Relaxed structures: amorphous SiO2/HfO2 with an oxide layer of 75% Cs and 25% Sc

Each slab has the added oxide between SiO2 below and HfO2 above. Learned potentials melted, quenched and relaxed it. DFT then relaxed only its middle, for up to 12 steps.

A slab (Cs6Hf24O102Sc2Si24), relaxed in r2SCAN:
158
Lattice="10.5 0 0 0 10.5 0 0 0 30" pbc="T T F"
O 8.038 7.598 5.301
O 9.515 9.741 5.323
O 1.297 8.131 5.386
O 1.614 5.299 5.503
O 1.598 0.231 5.551
O 8.597 4.931 5.686
O 2.584 2.646 5.8
O 6.602 9.758 5.78
Si 8.099 9.102 5.931
Si 0.568 9.525 5.884
Si 1.216 6.733 6.227
O 4.185 0.449 6.261
O 0.085 3.268 6.298
Si 1.607 3.85 6.308
Si 8.619 6.443 6.265
Si 2.69 1.112 6.383
O 10.165 6.702 6.666
Si 9.147 3.828 6.762
O 7.977 2.748 6.928
Si 5.559 10.349 6.919
O 8.351 9.051 7.542
O 0.426 9.484 7.51
O 7.773 6.522 7.637
O 2.138 6.81 7.562
O 6.371 1.012 7.667
O 2.039 4.202 7.827
O 2.243 1.185 7.953
O 9.152 0.88 8.128
Si 7.746 1.691 8.123
O 5.19 9.317 8.151
O 9.245 4.48 8.27
Si 9.56 9.828 8.298
Si 2.451 5.575 8.575
Si 8.066 5.465 8.818
O 4.051 5.562 8.82
O 6.657 4.666 8.897
Si 2.737 0.539 9.359
O 7.515 2.015 9.69
Si 5.221 4.829 9.66
Si 5.422 8.948 9.706
O 4.749 3.313 9.877
O 9.599 9.547 9.854
O 1.633 5.563 9.954
O 6.23 7.627 10.142
O 8.578 6.05 10.176
O 1.506 0.352 10.347
O 3.918 1.082 10.275
O 3.873 8.775 10.28
O 6.308 10.162 10.285
Si 7.076 0.943 10.855
Cs 10.069 3.104 10.871
O 0.131 7.348 10.931
Si 4.621 2.322 11.117
O 5.327 5.475 11.134
Si 1.114 6.096 11.482
Si 9.373 9.665 11.455
Si 6.082 6.837 11.611
Si 9.119 6.789 11.585
O 8.389 0.482 11.65
O 6.02 1.774 11.741
Si 3.457 8.247 11.815
Si 1.615 0.213 11.997
O 2.425 7.044 12.026
O 8.677 8.364 12.025
O 1.756 4.454 12.233
O 7.448 6.42 12.329
O 0.188 10.063 12.318
O 3.861 2.859 12.382
O 10.119 5.671 12.359
O 4.932 7.778 12.411
O 2.81 9.663 12.433
O 1.66 1.685 12.624
Si 2.383 3.207 13.014
O 2.453 3.275 14.584
Cs 5.135 0.23 14.804
O 7.946 0.308 15.386
Cs 0.722 9.976 15.455
Cs 8.901 2.895 15.6
Cs 7.73 6.45 15.703
Cs 2.701 6.739 15.785
Hf 2.242 3.165 16.628
O 0.825 4.753 16.654
O 6.037 8.675 16.732
O 0.755 1.828 16.751
O 9.448 8.328 16.943
Sc 7.873 9.705 16.887
O 3.913 1.951 17.022
O 3.858 4.534 17.201
O 6.607 0.034 18.432
O 6.534 6.646 18.449
O 4.008 6.939 18.427
O 4.016 10.154 18.434
O 9.194 10.465 18.378
Hf 5.096 1.434 18.55
O 6.18 3.285 18.506
Hf 0.243 5.04 18.541
O 1.296 6.941 18.452
O 1.521 3.295 18.606
Hf 5.105 5.138 18.592
Hf 5.256 8.541 18.598
O 1.205 10.119 18.557
Sc 0.094 1.473 18.744
O 9.2 3.697 18.711
Hf 10.335 8.497 18.736
O 9.344 6.435 19.054
O 3.775 1.676 20.009
Hf 7.679 3.199 19.992
Hf 2.602 6.906 20.017
Hf 2.587 10.225 20.002
Hf 7.911 10.469 20.043
O 3.831 4.933 20.105
Hf 7.72 6.912 20.061
O 9.001 1.637 20.242
Hf 2.605 3.288 20.216
O 8.921 8.659 20.177
O 3.735 8.553 20.316
O 6.43 8.569 20.362
O 1.282 1.525 20.516
O 6.444 1.556 20.492
O 6.766 5.043 20.491
O 1.218 5.067 20.466
O 1.219 8.502 20.535
O 2.378 3.303 22.169
O 7.63 3.303 22.173
O 2.38 6.803 22.166
O 7.632 6.802 22.172
O 2.38 10.303 22.167
O 7.631 10.303 22.172
O 5.1 3.301 22.363
O 10.35 3.304 22.364
O 5.104 6.802 22.363
O 10.351 6.804 22.363
O 5.102 10.303 22.364
O 10.352 10.303 22.36
Hf 0.967 8.553 22.648
Hf 0.966 1.554 22.651
Hf 6.218 1.553 22.656
Hf 0.966 5.055 22.65
Hf 6.217 5.051 22.654
Hf 6.218 8.553 22.653
Hf 3.629 3.301 23.754
Hf 8.88 3.302 23.758
Hf 3.631 6.802 23.751
Hf 8.881 6.803 23.756
Hf 3.63 10.301 23.753
Hf 8.883 10.302 23.755
O 2.335 1.555 24.126
O 7.587 1.555 24.131
O 2.334 5.057 24.125
O 7.585 5.054 24.13
O 2.336 8.556 24.123
O 7.586 8.556 24.129
O 4.777 1.552 24.181
O 10.028 1.551 24.177
O 4.775 5.051 24.176
O 10.028 5.053 24.178
O 4.777 8.551 24.176
O 10.029 8.553 24.176

A slab (Cs6Hf24O102Sc2Si24), relaxed in r2SCAN:
158
Lattice="10.5 0 0 0 10.5 0 0 0 30" pbc="T T F"
O 6.117 7.909 5.329
O 3.55 8.438 5.268
O 8.722 7.001 5.5
O 0.806 8.001 5.462
O 2.307 5.9 5.709
O 5.354 0.035 5.927
Si 2.321 7.546 5.89
O 6.654 5.325 5.97
Si 4.986 8.916 5.954
Si 7.18 6.887 6.06
O 6.625 2.439 6.331
Si 10.06 7.42 6.366
O 7.717 10.283 6.795
Si 6.469 0.862 6.852
O 0.992 3.598 6.903
Si 6.401 3.985 6.912
Si 1.484 5.181 6.957
O 0.138 6.085 7.127
O 9.618 8.591 7.418
O 4.889 4.062 7.482
O 7.299 7.582 7.545
O 2.421 7.739 7.504
O 4.834 8.659 7.56
Si 8.091 9.01 7.783
O 7.447 4.266 8.112
Si 1.266 2.675 8.237
O 2.571 5.163 8.183
O 2.777 10.134 8.347
O 0.709 1.144 8.35
O 2.889 2.609 8.429
Si 3.432 8.661 8.355
O 6.251 1.048 8.476
Si 3.678 4.028 8.549
Si 1.502 0.066 9.322
O 7.908 9.59 9.274
O 0.552 3.45 9.442
O 6.066 6.216 9.35
Si 7.325 5.126 9.51
Si 6.878 0.259 9.735
O 3.716 8.108 9.826
O 0.783 9.199 9.911
O 4.13 4.433 10.034
O 8.759 5.664 9.984
O 5.675 10.017 10.506
Si 5.235 5.473 10.554
O 1.823 0.812 10.716
O 7.522 1.321 10.768
O 6.552 4.517 10.889
Si 0.809 3.679 11.007
O 0.621 5.265 11.221
Si 9.635 5.892 11.352
Si 3.636 7.845 11.402
Si 0.683 8.499 11.409
O 2.259 3.203 11.512
O 9.905 7.479 11.485
O 4.082 1.255 11.713
O 4.563 6.49 11.653
O 10.138 2.912 11.821
O 2.077 7.684 11.754
Si 5.004 10.464 11.902
Si 2.508 1.639 11.951
O 4.251 9.065 12.334
Si 7.623 1.12 12.385
O 8.908 5.101 12.597
O 0.511 9.551 12.597
O 8.62 10.416 12.66
O 6.172 0.503 12.914
O 7.941 2.544 13.1
Si 9.293 3.524 13.089
O 2.184 1.489 13.479
Si 9.846 10.004 13.662
Cs 5.012 3.516 13.759
Cs 6.771 7.864 14.284
O 10.089 3.554 14.443
O 10.27 0.738 14.567
O 9.427 8.876 14.716
Sc 1.168 2.31 15.108
Cs 3.184 6.556 15.697
O 2.495 3.676 15.762
Cs 9.504 6.011 15.98
Cs 3.677 9.925 16.03
O 4.736 1.841 16.112
Sc 0.028 9.893 16.342
Cs 7.441 1.14 16.527
O 1.177 1.079 16.678
O 5.518 4.581 16.67
O 5.733 8.045 16.77
O 1.008 8.267 16.752
Hf 4.011 3.274 17.05
O 10.068 10.093 18.236
O 7.836 3.198 18.373
O 7.747 6.409 18.377
Hf 6.536 4.679 18.492
O 7.404 9.672 18.543
O 2.513 2.817 18.553
O 10.479 3.031 18.558
O 10.418 6.248 18.613
O 2.402 6.396 18.564
Hf 6.35 7.988 18.59
O 2.197 9.912 18.666
Hf 0.967 1.196 18.784
Hf 1.021 8.09 18.779
O 4.949 3.527 18.973
Hf 1.028 4.638 19.158
O 5.354 6.123 19.369
O 4.618 8.44 19.61
O 4.698 0.978 19.914
Hf 8.688 9.974 20.024
Hf 8.842 2.868 20.081
Hf 8.9 6.428 20.121
Hf 3.632 6.572 20.13
O 10.003 8.25 20.098
O 10.034 1.13 20.187
Hf 3.718 2.645 20.212
Hf 3.514 9.969 20.177
O 10.136 4.64 20.54
O 7.535 4.683 20.521
O 2.189 1.205 20.587
O 7.61 1.211 20.621
O 2.561 4.666 20.562
O 7.523 8.047 20.593
O 2.251 8.118 20.59
O 3.454 2.913 22.249
O 8.703 2.91 22.247
O 3.455 6.402 22.247
O 8.703 6.407 22.247
O 3.457 9.903 22.243
O 8.709 9.905 22.247
O 0.924 2.906 22.438
O 6.175 2.907 22.441
O 0.925 6.405 22.438
O 6.176 6.405 22.443
O 0.929 9.906 22.445
O 6.18 9.904 22.435
Hf 2.041 1.157 22.728
Hf 7.293 1.157 22.723
Hf 2.044 4.657 22.73
Hf 7.293 4.656 22.729
Hf 2.044 8.154 22.725
Hf 7.296 8.155 22.729
Hf 4.706 2.906 23.834
Hf 9.955 2.906 23.832
Hf 4.706 6.404 23.835
Hf 9.957 6.405 23.832
Hf 4.709 9.903 23.827
Hf 9.956 9.905 23.834
O 3.409 1.158 24.198
O 5.851 1.153 24.248
O 8.657 1.159 24.2
O 3.411 4.663 24.208
O 8.661 4.663 24.205
O 3.413 8.156 24.197
O 8.663 8.158 24.204
O 0.6 1.157 24.257
O 0.604 4.653 24.255
O 5.855 4.652 24.259
O 0.606 8.153 24.255
O 5.856 8.157 24.256

A slab (Cs6Hf24O102Sc2Si24), relaxed in r2SCAN:
158
Lattice="10.5 0 0 0 10.5 0 0 0 30" pbc="T T F"
O 10.174 3.996 5.314
O 0.719 6.55 5.382
O 10.313 9.225 5.474
O 7.575 3.194 5.616
O 9.475 1.37 5.705
O 2.319 4.42 5.692
O 6.128 1.006 5.792
Si 0.816 5 5.946
Si 9.132 2.937 6.022
O 4.923 3.544 5.966
Si 0.765 8.012 6.085
O 2.261 8.677 6.145
O 4.152 6.164 6.234
Si 6.217 2.586 6.293
Si 10.264 0.127 6.359
O 5.412 8.695 6.368
O 3.888 0.28 6.545
Si 3.755 4.588 6.465
O 1.303 0.606 6.575
Si 5.433 10.312 6.686
Si 2.505 10.096 6.947
Si 4.936 7.294 7.111
O 0.504 5.069 7.544
O 9.269 3.171 7.626
O 6.242 6.45 7.558
O 0.287 7.834 7.63
O 9.679 10.195 7.821
O 6.409 2.52 7.918
O 3.454 4.271 8.029
O 8.171 8.088 7.979
O 6.099 10.469 8.169
Si 9.75 4.507 8.411
O 4.032 7.667 8.415
Si 9.619 8.668 8.379
O 8.523 5.543 8.538
O 2.544 9.824 8.54
Si 7.463 6.754 8.551
Si 6.594 1.3 8.979
O 3.504 1.789 9.25
Si 3.307 3.428 9.407
Si 3.338 8.73 9.411
O 8.129 1.535 9.458
O 9.828 3.728 9.892
O 1.826 3.662 10.021
O 6.855 6.912 10.026
O 9.762 8.726 10.002
O 0.315 5.958 10.255
O 2.245 8.011 10.294
Si 4.266 0.867 10.409
O 5.806 1.288 10.358
O 4.16 9.765 10.352
Si 8.623 2.699 10.519
O 4.292 3.808 10.643
Cs 0.885 0.737 10.66
O 7.368 3.635 10.929
Si 1.034 4.663 11.036
Si 1.287 7.021 11.082
O 2.172 5.786 11.662
Si 6.827 7.105 11.668
Si 9.509 8.67 11.696
O 9.248 1.996 11.757
O 3.83 1.438 11.859
O 8.361 7.593 12.004
Si 4.184 3.042 12.095
O 0.43 7.869 12.139
O 5.675 8.003 12.212
O 0.495 4.083 12.445
Si 6.999 4.038 12.476
O 6.771 5.636 12.451
O 9.457 10.012 12.492
O 5.543 3.335 12.868
O 2.943 3.475 12.981
Si 1.436 3.313 13.59
O 8.008 3.527 13.59
Sc 9.178 1.839 13.747
O 0.794 1.865 13.719
Cs 4.074 6.296 13.917
Cs 5.58 10.043 14.212
Cs 1.166 9.659 14.476
O 1.62 4.006 15.03
Cs 9.344 5.966 14.969
O 8.215 0.663 15.125
O 9.575 2.878 15.746
O 3.514 8.378 15.671
Hf 0.888 3.226 16.743
Hf 8.732 1.417 16.817
O 0.597 8.289 16.937
O 0.342 1.217 17.167
Cs 5.177 4.293 17.324
O 0.406 5.028 17.301
Sc 2.63 8.292 17.267
O 7.554 2.518 18.04
O 2.434 2.978 18.135
O 3.576 6.839 18.425
O 6.541 9.49 18.446
O 3.708 9.611 18.482
O 9.071 10.279 18.455
O 8.993 6.682 18.579
Hf 10.178 8.382 18.618
O 9.984 3.05 18.919
O 6.241 6.438 18.965
Hf 10.344 5.149 19.145
Hf 5.211 8.187 19.075
Hf 0.148 1.053 19.172
O 1.077 9.703 19.387
O 0.922 6.975 19.504
Hf 8.026 2.762 19.987
Hf 2.826 3.04 20.112
Hf 7.548 10.075 20.087
O 1.46 4.636 20.239
Hf 2.717 6.344 20.17
Hf 7.721 6.769 20.196
Hf 2.874 10.221 20.184
O 6.725 1.354 20.329
O 1.575 1.45 20.422
O 8.673 4.827 20.474
O 9.028 8.401 20.545
O 9.206 1.213 20.62
O 4.002 1.36 20.597
O 3.981 4.735 20.575
O 3.704 8.26 20.666
O 6.433 8.379 20.701
O 2.699 3.058 22.289
O 7.95 3.06 22.294
O 2.691 6.544 22.292
O 7.941 6.544 22.294
O 2.698 10.048 22.291
O 7.95 10.048 22.292
O 10.474 3.05 22.484
O 5.224 3.053 22.486
O 10.467 6.546 22.488
O 5.217 6.552 22.493
O 5.22 10.049 22.487
O 10.474 10.045 22.48
Hf 4.109 1.303 22.775
Hf 9.36 1.297 22.774
Hf 4.103 4.801 22.779
Hf 9.35 4.797 22.779
Hf 4.104 8.3 22.779
Hf 9.355 8.296 22.776
Hf 1.441 3.049 23.872
Hf 6.692 3.052 23.876
Hf 1.436 6.545 23.876
Hf 6.687 6.55 23.879
Hf 1.44 10.045 23.872
Hf 6.69 10.049 23.873
O 2.732 1.301 24.24
O 7.983 1.302 24.241
O 2.727 4.798 24.25
O 2.728 8.297 24.247
O 7.98 8.298 24.245
O 0.293 1.295 24.299
O 5.543 1.301 24.302
O 0.286 4.796 24.305
O 5.536 4.801 24.308
O 7.977 4.801 24.255
O 0.289 8.298 24.304
O 5.539 8.304 24.309

A slab (Cs6Hf24O102Sc2Si24), relaxed in r2SCAN:
158
Lattice="10.5 0 0 0 10.5 0 0 0 30" pbc="T T F"
O 3.506 0.895 5.124
O 6.03 0.002 5.251
O 0.724 1.404 5.275
O 8.492 1.073 5.352
O 3.828 8.836 5.563
Si 4.524 10.298 5.787
Si 2.151 1.126 6.007
Si 9.848 1.529 6.132
O 1.508 7.546 6.125
Si 7.138 0.727 6.197
O 4.62 3.964 6.237
O 7.426 4.479 6.181
O 1.972 4.996 6.333
O 9.909 5.659 6.415
O 9.697 3.078 6.538
Si 2.565 8.672 6.607
O 1.912 10.171 6.729
O 6.497 2.115 6.768
Si 6.124 3.7 6.839
Si 0.924 6.165 6.799
O 2.488 2.455 6.903
Si 3.104 3.962 6.904
Si 8.919 4.444 6.886
O 4.598 0.019 7.425
O 9.974 0.565 7.445
O 7.571 10.186 7.381
O 3.237 8.404 8.082
Si 8.942 10.105 8.263
O 6.092 4.233 8.383
O 3.309 4.565 8.369
O 0.801 6.593 8.368
O 8.658 4.427 8.505
O 9.435 8.549 8.497
Si 4.135 9.627 8.71
Si 7.31 4.516 9.414
Si 10.459 7.561 9.373
O 5.461 9.128 9.509
O 8.77 0.416 9.655
O 3.263 10.472 9.801
Si 3.602 4.814 9.912
O 7.146 5.981 10.051
O 4.618 6.019 10.176
O 0.858 8.643 10.179
Cs 0.277 2.899 10.391
O 4.212 3.432 10.494
O 9.862 6.571 10.514
O 7.37 3.393 10.566
O 2.245 5.149 10.706
Si 5.915 6.219 11.107
Si 5.86 9.138 11.091
Si 8.545 0.168 11.247
O 7.376 9.588 11.348
Si 3.304 0.052 11.443
O 5.864 7.683 11.715
Si 0.665 9.102 11.736
O 9.99 10.246 11.836
O 4.763 10.008 11.896
O 8.063 1.476 12.025
O 3.16 1.565 11.95
Si 4.057 2.918 12.029
Si 7.14 2.819 12.094
O 2.071 9.773 12.131
Si 10.057 6.42 12.162
O 6.127 5.244 12.353
Si 2.304 5.376 12.387
O 5.58 2.511 12.455
O 0.623 5.248 12.578
O 0.157 7.866 12.625
O 3.099 3.948 12.838
O 8.62 6.131 12.778
O 2.959 6.652 12.947
O 7.876 3.688 13.228
Si 7.389 5.263 13.477
O 6.969 5.709 14.883
Cs 5.166 8.094 14.921
Cs 0.034 2.192 15.139
O 1.559 0.384 16.662
O 8.885 0.632 16.697
O 5.264 0.228 16.99
Cs 2.497 6.08 17.043
Cs 8.646 5.778 17.252
O 4.449 8.326 17.625
Hf 3.217 10.158 17.696
Hf 7.189 10.432 17.663
O 8.645 8.851 17.769
Hf 10.414 10.142 17.76
O 1.572 8.703 17.878
Cs 5.14 3.086 17.968
O 2.954 1.262 18.976
O 7.301 1.295 19.041
O 10.435 1.257 19.115
O 2.812 4.117 19.228
O 7.379 4.131 19.251
O 10.375 3.882 19.39
O 10.424 6.762 19.368
O 6.706 9.38 19.389
Hf 5.02 8.1 19.529
O 10.33 9.278 19.649
O 3.296 9.39 19.609
Hf 1.522 2.653 19.718
O 6.486 6.751 19.68
Sc 8.677 2.714 19.764
O 3.462 6.801 19.793
Sc 8.561 8.024 19.831
Hf 1.542 7.96 19.921
Hf 3.17 5.152 20.936
Hf 6.973 5.174 20.884
Hf 10.299 5.348 20.922
Hf 6.826 0.22 20.988
O 5.12 1.271 20.994
Hf 10.305 0.169 21.092
Hf 3.423 0.277 21.056
O 8.599 6.456 21.113
O 1.583 1.289 21.233
O 8.613 1.286 21.236
O 5.058 4.47 21.319
O 1.516 6.425 21.293
O 1.554 3.877 21.442
O 5.074 9.183 21.422
O 8.515 9.266 21.44
O 8.64 3.946 21.471
O 1.545 9.234 21.498
O 3.311 5.147 23.106
O 6.816 5.146 23.102
O 10.326 5.146 23.106
O 3.32 10.396 23.114
O 6.824 10.397 23.116
O 10.325 10.398 23.11
O 3.323 2.62 23.307
O 6.827 2.621 23.304
O 10.325 2.62 23.309
O 3.319 7.871 23.308
O 6.82 7.87 23.299
O 10.319 7.872 23.302
Hf 1.574 3.737 23.595
Hf 5.073 3.736 23.588
Hf 8.577 3.735 23.591
Hf 1.569 8.988 23.595
Hf 5.071 8.988 23.598
Hf 8.571 8.988 23.594
Hf 10.325 1.149 24.698
Hf 3.324 1.151 24.698
Hf 6.826 1.153 24.698
Hf 3.317 6.398 24.692
Hf 6.818 6.401 24.687
Hf 10.319 6.402 24.691
O 1.576 2.3 25.125
O 5.077 2.3 25.117
O 8.575 2.301 25.125
O 1.57 5.108 25.068
O 5.066 5.107 25.057
O 8.57 5.11 25.058
O 5.071 7.548 25.12
O 8.567 7.55 25.119
O 1.566 7.551 25.121
O 1.572 10.357 25.07
O 5.074 10.358 25.071
O 8.578 10.357 25.068

A slab (Cs6Hf24O102Sc2Si24), relaxed in r2SCAN:
158
Lattice="10.5 0 0 0 10.5 0 0 0 30" pbc="T T F"
O 4.682 3.587 5.234
O 3.889 1.062 5.318
O 7.399 4.626 5.346
O 5.248 6.187 5.311
O 4.439 8.883 5.408
O 2.062 2.992 5.671
Si 5.783 4.693 5.729
O 0.279 1.008 5.75
O 9.86 3.636 5.922
Si 3.622 2.554 5.957
O 8.658 9.953 6.007
O 9.553 6.292 6.08
Si 5.192 7.603 6.106
Si 4.602 10.347 6.115
Si 0.587 2.57 6.242
Si 8.778 4.847 6.246
O 6.201 0.14 6.283
O 6.732 8.081 6.383
O 0.325 8.695 6.517
Si 10.162 10.208 6.548
Si 7.301 9.563 6.785
Si 10.303 7.266 7.171
O 5.727 4.439 7.322
O 4.367 7.405 7.476
O 3.867 2.398 7.577
O 4.069 10.345 7.66
O 8.222 4.952 7.793
O 1.017 6.368 7.787
O 0.714 2.523 7.858
O 10.142 0.188 8.102
O 9.318 7.638 8.416
O 7.586 9.566 8.388
Si 6.739 4.906 8.479
Si 4.22 1.172 8.602
Si 10.347 1.604 8.869
Si 4.479 6.776 8.95
O 5.834 1.421 9.026
O 8.691 1.983 9.104
O 3.239 5.711 9.106
Si 1.611 5.929 9.237
O 5.953 6.146 9.18
Si 8.559 8.676 9.391
O 6.758 3.763 9.604
Si 7.157 2.186 9.695
O 3.327 1.083 9.898
O 1.037 4.618 10.024
O 4.222 7.93 10.044
O 0.562 1.738 10.26
O 1.33 7.159 10.267
O 9.636 9.445 10.358
O 7.63 7.878 10.454
O 1.763 10.013 10.946
O 9.062 4.985 11.12
O 7.122 1.902 11.304
Si 3.183 0.481 11.436
Si 0.034 4.617 11.385
O 6.427 9.948 11.368
Cs 4.062 4.05 11.496
Si 0.295 9.645 11.474
Si 4.155 8.087 11.649
Si 6.962 8.491 11.798
Si 0.675 1.749 11.865
Si 1.398 7.085 11.891
O 4.631 1.313 12.005
O 3.828 9.582 12.099
Si 6.178 0.86 12.15
O 5.61 7.598 12.203
O 2.228 1.55 12.33
O 0.22 3.224 12.309
O 2.986 7.146 12.309
O 10.328 0.45 12.403
O 0.85 5.666 12.408
O 0.503 8.325 12.439
O 7.928 8.514 13.066
Cs 7.715 5.46 13.389
O 6.654 0.743 13.688
Sc 7.929 9.935 14.478
Cs 2.439 9.723 14.778
O 9.34 0.332 15.477
Cs 10.458 3.164 15.916
O 9.422 6.154 16.074
O 2.469 6.399 16.245
O 7.798 8.762 16.184
O 5.879 6.273 16.491
O 0.637 8.796 16.655
Cs 4.649 2.983 16.82
Hf 7.831 6.808 17.004
Hf 0.721 6.81 17.079
Hf 9.434 9.653 17.076
O 3.893 8.739 17.157
Hf 4.144 6.76 17.344
O 0.602 5.096 18.112
O 9.207 7.848 18.254
O 3.001 1.174 18.393
O 9.076 0.408 18.555
O 3.69 5.106 18.579
O 7.873 5.808 18.718
Hf 3.443 9.778 18.745
O 1.835 7.266 18.897
O 5.187 7.159 19.185
O 1.526 9.899 19.5
O 5.304 10.137 19.483
O 5.599 3.369 19.734
Hf 1.806 5.162 19.671
O 1.444 3.254 19.833
Cs 8.857 3.372 19.899
Hf 1.764 1.379 20.134
Hf 8.704 7.039 20.123
Hf 5.159 5.251 20.171
O 7.489 8.701 20.295
Sc 5.366 1.533 20.389
Hf 8.811 10.308 20.418
O 3.486 8.698 20.622
Hf 1.463 8.219 20.652
Hf 5.5 8.468 20.684
O 10.019 8.676 20.66
O 0.176 6.223 20.799
O 7.169 0.955 20.969
O 10.424 0.982 20.967
O 3.508 1.118 21.013
O 3.432 5.872 20.99
O 6.83 6.284 20.998
O 1.745 4.715 22.579
O 5.244 4.715 22.579
O 8.739 4.716 22.582
O 1.754 9.965 22.576
O 5.256 9.964 22.58
O 8.75 9.967 22.576
O 1.747 1.994 22.769
O 5.248 1.993 22.776
O 8.747 1.997 22.773
O 1.748 7.243 22.773
O 5.251 7.244 22.775
O 8.749 7.244 22.774
Hf 3.498 0.88 23.059
Hf 6.998 0.88 23.062
Hf 10.497 0.882 23.055
Hf 3.498 6.131 23.06
Hf 6.998 6.129 23.063
Hf 10.497 6.13 23.062
Hf 1.745 3.466 24.162
Hf 5.245 3.468 24.165
Hf 8.745 3.466 24.166
Hf 1.751 8.718 24.161
Hf 5.253 8.717 24.166
Hf 8.752 8.717 24.163
O 3.493 4.765 24.537
O 6.988 4.762 24.54
O 10.49 4.762 24.536
O 0.001 10.013 24.528
O 3.503 10.016 24.537
O 7.004 10.013 24.538
O 3.492 2.322 24.585
O 6.996 2.32 24.59
O 10.497 2.319 24.586
O 0.002 7.571 24.589
O 3.5 7.574 24.585
O 7.002 7.57 24.591

A slab (Cs6Hf24O102Sc2Si24), relaxed in r2SCAN:
158
Lattice="10.5 0 0 0 10.5 0 0 0 30" pbc="T T F"
O 6.951 3.549 5.211
O 6.337 0.711 5.281
O 8.089 6.135 5.537
O 4.456 2.57 5.582
O 9.718 8.455 5.594
Si 6.037 2.273 5.723
O 1.895 8.942 5.745
O 7.079 8.586 5.763
O 0.237 0.528 5.888
Si 8.378 7.651 6.129
O 2.039 2.406 6.218
Si 7.242 4.876 6.184
Si 0.393 9.435 6.187
Si 6.135 9.835 6.202
O 3.613 6.975 6.273
O 4.548 9.423 6.253
O 5.799 5.492 6.577
Si 3.227 8.515 6.6
O 9.952 2.892 6.709
Si 0.662 1.818 6.794
Si 3.451 2.865 6.837
O 3.433 4.455 7.12
Si 4.321 5.8 7.143
O 6.229 2.314 7.32
O 8.01 4.345 7.528
O 8.595 7.397 7.716
O 6.647 10.227 7.7
O 0.296 9.447 7.8
Si 8.977 3.139 7.992
O 2.76 8.645 8.174
Si 6.831 1.205 8.321
O 3.767 2.085 8.255
O 0.946 1.65 8.405
O 8.358 1.677 8.423
O 4.397 6.359 8.64
Si 1.286 8.733 8.862
O 0.512 7.299 9.038
Si 9.339 7.3 9.154
O 9.886 3.449 9.317
O 5.89 1.308 9.658
Si 4.321 1.772 9.732
Si 0.736 2.632 9.682
O 8.884 5.908 9.807
O 1.873 3.732 10.013
Si 4.843 6.256 10.18
O 8.958 8.533 10.177
O 1.385 9.46 10.303
O 3.346 0.645 10.358
O 6.279 5.548 10.387
O 4.848 7.794 10.672
O 4.265 3.024 10.754
O 0.81 1.521 10.892
Si 1.914 0.313 11.037
O 3.629 5.51 10.961
Si 7.815 5.528 11.028
Si 3.01 4.012 11.2
Si 8.293 8.481 11.697
O 6.82 9.234 11.69
O 8.195 4.239 11.822
O 7.975 6.904 11.913
Si 5.43 8.452 12.025
Cs 0.695 6.485 12.127
O 2.073 0.119 12.637
O 2.416 3.888 12.647
O 4.308 9.415 12.647
Cs 6.338 2.319 12.882
O 9.202 9 12.907
O 5.616 7.22 13.083
Cs 0.107 2.326 13.731
Si 3.266 10.1 13.662
O 4.113 0.81 14.363
Si 6.518 7.405 14.418
O 8.063 6.79 14.604
O 6.805 8.979 14.716
O 2.589 9.215 14.832
Sc 8.796 8.777 14.963
Cs 3.006 5.493 15.272
O 5.784 6.56 15.599
O 10.19 10.069 15.685
Si 3.745 1.43 15.848
O 2.123 1.415 15.922
O 4.681 2.777 15.909
Hf 1.449 9.899 16.428
Sc 7.531 6.272 16.542
O 8.526 7.98 16.938
O 7.735 4.37 17.033
O 4.152 0.54 17.163
O 1.388 8.083 17.217
Hf 5.809 3.575 17.399
Cs 4.512 8.181 17.511
O 4.789 5.084 17.802
Cs 8.987 1.126 17.951
O 2.279 5.828 18.517
O 1.732 10.437 18.513
O 7.103 6.393 18.775
O 7.058 9.556 18.819
O 4.63 2.743 18.866
O 2.138 2.778 18.882
Hf 3.306 1.126 18.97
O 7.092 3.023 18.991
O 9.727 6.326 19.046
Hf 1.043 7.254 18.99
Hf 8.398 8.078 18.962
Hf 8.471 4.656 19.153
Hf 3.346 4.429 19.33
O 10.016 3.591 19.443
O 10.113 8.958 19.369
O 4.864 0.711 20.233
O 5.027 8.004 20.393
Hf 0.883 2.733 20.544
Hf 0.916 10.011 20.497
O 10.249 1.09 20.592
Hf 5.995 2.518 20.556
O 4.98 4.644 20.588
Hf 6.067 6.34 20.604
O 1.892 8.171 20.575
Hf 6.167 9.69 20.557
O 2.338 1.045 20.898
O 7.274 1.037 21.015
O 2.232 4.331 20.992
O 7.618 4.721 20.952
O 7.589 8 20.958
O 1.072 2.795 22.623
O 6.32 2.795 22.63
O 1.072 6.296 22.624
O 6.321 6.295 22.63
O 1.072 9.794 22.625
O 6.322 9.794 22.63
O 3.599 2.79 22.825
O 8.847 2.79 22.825
O 3.599 6.29 22.823
O 8.848 6.291 22.825
O 3.6 9.79 22.822
O 8.85 9.789 22.826
Hf 2.487 1.04 23.109
Hf 7.736 1.039 23.114
Hf 2.487 4.54 23.108
Hf 7.735 4.54 23.114
Hf 2.486 8.04 23.108
Hf 7.736 8.04 23.114
Hf 5.072 2.789 24.215
Hf 10.324 2.79 24.209
Hf 5.071 6.289 24.214
Hf 10.323 6.29 24.21
Hf 5.071 9.789 24.213
Hf 10.324 9.788 24.212
O 1.119 1.044 24.581
O 3.927 1.04 24.636
O 6.367 1.042 24.586
O 9.179 1.04 24.637
O 1.119 4.541 24.58
O 3.926 4.541 24.636
O 6.368 4.542 24.588
O 9.179 4.54 24.636
O 1.12 8.043 24.582
O 3.926 8.04 24.635
O 6.367 8.043 24.588
O 9.178 8.039 24.638
